Relaxed structures: Pm-3m RbCaF3(100) on P42/mnm GeO2(100)

2 cells of RbCaF3(100) on 3 of GeO2(100), with [010] along [010]; the film is strained by −0.9% and −2.8% in the plane and +0.9% along its normal. The learned potential PET-MAD placed the film on the substrate, for up to three pairs of terminations. DFT then relaxed up to 6 Å on each side of the interface, with the rest of the substrate held and the rest of the film rigid, and the same atoms of each slab alone.

The interface (10 Ca, 30 F, 24 Ge, 48 O and 10 Rb atoms), relaxed in r2SCAN+rVV10:
122
Lattice="0 4.3996 0 -8.6258 0 0 0 0 53.76" pbc="T T F"
O -5.751 1.603 7.06
O -2.876 1.603 7.06
O -0.001 1.603 7.06
Ge -7.189 2.125 8.033
Ge -4.314 2.125 8.033
Ge -1.438 2.125 8.033
O -5.75 3.203 8.803
O -2.875 3.203 8.803
O 0 3.203 8.803
O -7.188 0.923 9.417
O -4.313 0.923 9.417
O -1.438 0.923 9.417
Ge -5.75 0.002 10.231
Ge -2.875 0.002 10.231
Ge 0 0.002 10.231
O -7.188 3.545 11.076
O -4.312 3.545 11.076
O -1.437 3.545 11.076
O -5.751 1.345 11.583
O -2.875 1.345 11.583
O 0 1.345 11.583
Ge -7.188 2.2 12.434
Ge -4.313 2.2 12.434
Ge -1.438 2.2 12.434
O -5.751 3.055 13.29
O -2.875 3.055 13.29
O 0 3.055 13.29
O -7.188 0.856 13.778
O -4.313 0.856 13.778
O -1.438 0.856 13.778
Ge -5.751 0 14.634
Ge -2.875 0 14.634
Ge 0 0 14.634
O -7.188 3.544 15.489
O -4.313 3.544 15.489
O -1.438 3.544 15.489
O -5.751 1.344 15.978
O -2.875 1.344 15.978
O 0 1.344 15.978
Ge -7.188 2.2 16.834
Ge -4.313 2.2 16.834
Ge -1.438 2.2 16.834
O -5.751 3.055 17.689
O -2.875 3.055 17.689
O 0 3.055 17.689
O -7.188 0.856 18.178
O -4.313 0.856 18.178
O -1.438 0.856 18.178
Ge -5.751 0 19.033
Ge -2.875 0 19.033
Ge 0 0 19.033
O -7.187 3.537 19.874
O -4.314 3.537 19.875
O -1.438 3.533 19.87
O -8.616 1.329 20.396
O -5.751 1.337 20.407
O -2.885 1.329 20.396
Ge -1.438 2.174 21.206
Ge -7.169 2.226 21.25
Ge -4.332 2.225 21.251
O -2.858 3.112 22.014
O -0.018 3.111 22.014
O -5.751 3.147 22.072
O -7.214 1 22.67
O -4.288 0.999 22.67
O -1.438 0.982 22.679
Ge -8.615 4.291 23.384
Ge -2.887 4.29 23.385
Ge -5.751 0.082 23.524
O -7.214 3.666 24.324
O -4.289 3.664 24.323
O -1.438 3.702 24.343
F -5.75 1.2 25.057
Ca -5.736 3.127 26.37
Ca -1.42 3.023 26.645
F -1.417 0.829 26.843
F -3.644 2.86 26.94
F -7.824 2.866 26.951
F -5.73 3.354 28.667
F -1.424 3.1 28.843
Rb -7.99 0.847 28.881
Rb -3.477 0.849 28.88
F -5.733 0.929 31.014
F -1.42 0.929 31.014
F -7.89 3.129 31.014
Ca -5.733 3.129 31.014
F -3.577 3.129 31.014
Ca -1.42 3.129 31.014
Rb -7.89 0.929 33.252
Rb -3.577 0.929 33.252
F -5.733 3.129 33.252
F -1.42 3.129 33.252
F -5.733 0.929 35.491
F -1.42 0.929 35.491
F -7.89 3.129 35.491
Ca -5.733 3.129 35.491
F -3.577 3.129 35.491
Ca -1.42 3.129 35.491
Rb -7.89 0.929 37.729
Rb -3.577 0.929 37.729
F -5.733 3.129 37.729
F -1.42 3.129 37.729
F -5.733 0.929 39.968
F -1.42 0.929 39.968
F -7.89 3.129 39.968
Ca -5.733 3.129 39.968
F -3.577 3.129 39.968
Ca -1.42 3.129 39.968
Rb -7.896 0.925 42.174
Rb -3.583 0.925 42.174
F -5.734 3.131 42.199
F -1.421 3.131 42.199
F -5.738 0.928 44.414
F -1.425 0.928 44.414
F -7.894 3.122 44.416
Ca -5.738 3.127 44.445
F -3.581 3.122 44.416
Ca -1.425 3.127 44.445
Rb -7.892 0.928 46.483
Rb -3.579 0.928 46.483
F -5.734 3.132 46.666
F -1.421 3.132 46.666

The strained slab of Pm-3m RbCaF3(100) alone (10 Ca, 30 F and 10 Rb atoms), relaxed in r2SCAN+rVV10:
50
Lattice="0 4.3996 0 -8.6258 0 0 0 0 33.6" pbc="T T F"
F -7.885 3.146 6.707
F -3.571 3.147 6.707
Ca -1.415 3.146 6.844
Ca -5.728 3.151 6.843
F -1.416 0.946 6.969
F -5.729 0.95 6.963
Rb -7.882 0.953 9.008
Rb -3.572 0.954 9.007
F -5.728 3.15 9.023
F -1.415 3.145 9.024
F -5.726 0.948 11.257
F -1.414 0.948 11.257
F -7.883 3.148 11.257
Ca -5.726 3.148 11.257
F -3.57 3.148 11.257
Ca -1.414 3.148 11.257
Rb -7.883 0.948 13.496
Rb -3.57 0.948 13.496
F -5.726 3.148 13.496
F -1.414 3.148 13.496
F -5.726 0.948 15.734
F -1.414 0.948 15.734
F -7.883 3.148 15.734
Ca -5.726 3.148 15.734
F -3.57 3.148 15.734
Ca -1.414 3.148 15.734
Rb -7.883 0.948 17.973
Rb -3.57 0.948 17.973
F -5.726 3.148 17.973
F -1.414 3.148 17.973
F -5.726 0.948 20.212
F -1.414 0.948 20.212
F -7.883 3.148 20.212
Ca -5.726 3.148 20.212
F -3.57 3.148 20.212
Ca -1.414 3.148 20.212
Rb -7.889 0.944 22.418
Rb -3.576 0.944 22.418
F -5.727 3.15 22.442
F -1.415 3.15 22.442
F -5.731 0.947 24.658
F -1.418 0.947 24.658
F -7.887 3.141 24.66
Ca -5.732 3.146 24.689
F -3.574 3.141 24.66
Ca -1.419 3.146 24.689
Rb -7.885 0.947 26.727
Rb -3.573 0.947 26.727
F -5.727 3.151 26.91
F -1.414 3.151 26.91

The interface (10 Ca, 30 F, 24 Ge, 48 O and 10 Rb atoms), relaxed in r2SCAN+rVV10:
122
Lattice="0 4.3996 0 -8.6258 0 0 0 0 53.76" pbc="T T F"
O -5.751 1.603 6.847
O -2.876 1.603 6.847
O -0.001 1.603 6.847
Ge -7.189 2.125 7.819
Ge -4.314 2.125 7.819
Ge -1.438 2.125 7.819
O -5.75 3.203 8.59
O -2.875 3.203 8.59
O 0 3.203 8.59
O -7.188 0.923 9.204
O -4.313 0.923 9.204
O -1.438 0.923 9.204
Ge -5.75 0.002 10.018
Ge -2.875 0.002 10.018
Ge 0 0.002 10.018
O -7.188 3.545 10.862
O -4.312 3.545 10.862
O -1.437 3.545 10.862
O -5.751 1.345 11.37
O -2.875 1.345 11.37
O 0 1.345 11.37
Ge -7.188 2.2 12.221
Ge -4.313 2.2 12.221
Ge -1.438 2.2 12.221
O -5.751 3.055 13.076
O -2.875 3.055 13.076
O 0 3.055 13.076
O -7.188 0.856 13.565
O -4.313 0.856 13.565
O -1.438 0.856 13.565
Ge -5.751 0 14.42
Ge -2.875 0 14.42
Ge 0 0 14.42
O -7.188 3.544 15.276
O -4.313 3.544 15.276
O -1.438 3.544 15.276
O -5.751 1.344 15.764
O -2.875 1.344 15.764
O 0 1.344 15.764
Ge -7.188 2.2 16.62
Ge -4.313 2.2 16.62
Ge -1.438 2.2 16.62
O -5.751 3.055 17.476
O -2.875 3.055 17.476
O 0 3.055 17.476
O -7.188 0.856 17.964
O -4.313 0.856 17.964
O -1.438 0.856 17.964
Ge -5.751 0 18.82
Ge -2.875 0 18.82
Ge 0 0 18.82
O -7.191 3.539 19.665
O -4.312 3.538 19.663
O -1.436 3.54 19.667
O -5.753 1.336 20.18
O -2.873 1.338 20.181
O -0.001 1.341 20.185
Ge -7.192 2.203 21.025
Ge -4.313 2.201 21.014
Ge -1.435 2.204 21.03
O -5.752 3.123 21.818
O -2.877 3.125 21.823
O 0 3.128 21.844
O -4.314 1.004 22.448
O -7.187 1.004 22.458
O -1.439 1.004 22.463
Ge -5.747 4.322 23.197
Ge -2.885 4.321 23.21
Ge 0 4.326 23.244
O -4.321 3.743 24.149
O -7.173 3.763 24.167
O -1.452 3.765 24.171
F -8.512 1.067 26.562
F -4.101 1.109 26.63
Rb -6.261 3.157 26.844
Rb -2.02 3.16 26.885
Ca -8.462 1.006 28.797
F -6.305 0.986 28.831
Ca -4.146 1.015 28.846
F -8.452 3.207 28.869
F -4.155 3.216 28.922
F -1.989 0.991 28.95
F -8.436 1.018 31.058
F -4.176 1.026 31.079
Rb -6.314 3.22 31.098
Rb -1.984 3.217 31.098
Ca -8.462 1.021 33.294
F -6.306 1.021 33.294
Ca -4.149 1.021 33.294
F -1.993 1.021 33.294
F -8.462 3.221 33.294
F -4.149 3.221 33.294
F -8.462 1.021 35.532
F -4.149 1.021 35.532
Rb -6.306 3.221 35.532
Rb -1.993 3.221 35.532
Ca -8.462 1.021 37.771
F -6.306 1.021 37.771
Ca -4.149 1.021 37.771
F -1.993 1.021 37.771
F -8.462 3.221 37.771
F -4.149 3.221 37.771
F -8.462 1.021 40.01
F -4.149 1.021 40.01
Rb -6.306 3.221 40.01
Rb -1.993 3.221 40.01
Ca -8.462 1.021 42.248
F -6.306 1.021 42.248
Ca -4.149 1.021 42.248
F -1.993 1.021 42.248
F -8.462 3.221 42.248
F -4.149 3.221 42.248
F -8.46 1.022 44.481
F -4.147 1.022 44.481
Rb -6.307 3.221 44.505
Rb -1.994 3.221 44.505
F -8.473 3.218 46.591
F -4.161 3.218 46.591
Ca -8.464 1.019 46.654
Ca -4.151 1.019 46.654
F -6.307 1.016 46.76
F -1.994 1.016 46.76

The strained slab of Pm-3m RbCaF3(100) alone (10 Ca, 30 F and 10 Rb atoms), relaxed in r2SCAN+rVV10:
50
Lattice="0 4.3996 0 -8.6258 0 0 0 0 33.6" pbc="T T F"
F -8.374 1.019 6.732
F -4.237 1.017 6.731
Rb -6.307 3.218 6.903
Rb -1.992 3.211 6.91
Ca -8.457 1.017 8.942
Ca -4.153 1.016 8.941
F -1.992 1.016 8.859
F -8.467 3.217 8.977
F -4.139 3.216 8.977
F -6.305 1.018 9.117
F -8.524 1.016 11.189
F -4.086 1.014 11.189
Rb -6.307 3.216 11.213
Rb -1.996 3.218 11.228
Ca -8.462 1.015 13.416
F -6.305 1.015 13.416
Ca -4.149 1.015 13.416
F -1.992 1.015 13.416
F -8.462 3.214 13.416
F -4.149 3.214 13.416
F -8.462 1.015 15.655
F -4.149 1.015 15.655
Rb -6.305 3.214 15.655
Rb -1.992 3.214 15.655
Ca -8.462 1.015 17.894
F -6.305 1.015 17.894
Ca -4.149 1.015 17.894
F -1.992 1.015 17.894
F -8.462 3.214 17.894
F -4.149 3.214 17.894
F -8.462 1.015 20.132
F -4.149 1.015 20.132
Rb -6.305 3.214 20.132
Rb -1.992 3.214 20.132
Ca -8.462 1.015 22.371
F -6.305 1.015 22.371
Ca -4.149 1.015 22.371
F -1.992 1.015 22.371
F -8.462 3.214 22.371
F -4.149 3.214 22.371
F -8.46 1.016 24.604
F -4.147 1.016 24.604
Rb -6.307 3.215 24.628
Rb -1.994 3.215 24.628
F -8.473 3.212 26.714
F -4.16 3.212 26.714
Ca -8.464 1.013 26.777
Ca -4.151 1.013 26.777
F -6.307 1.01 26.883
F -1.994 1.01 26.883
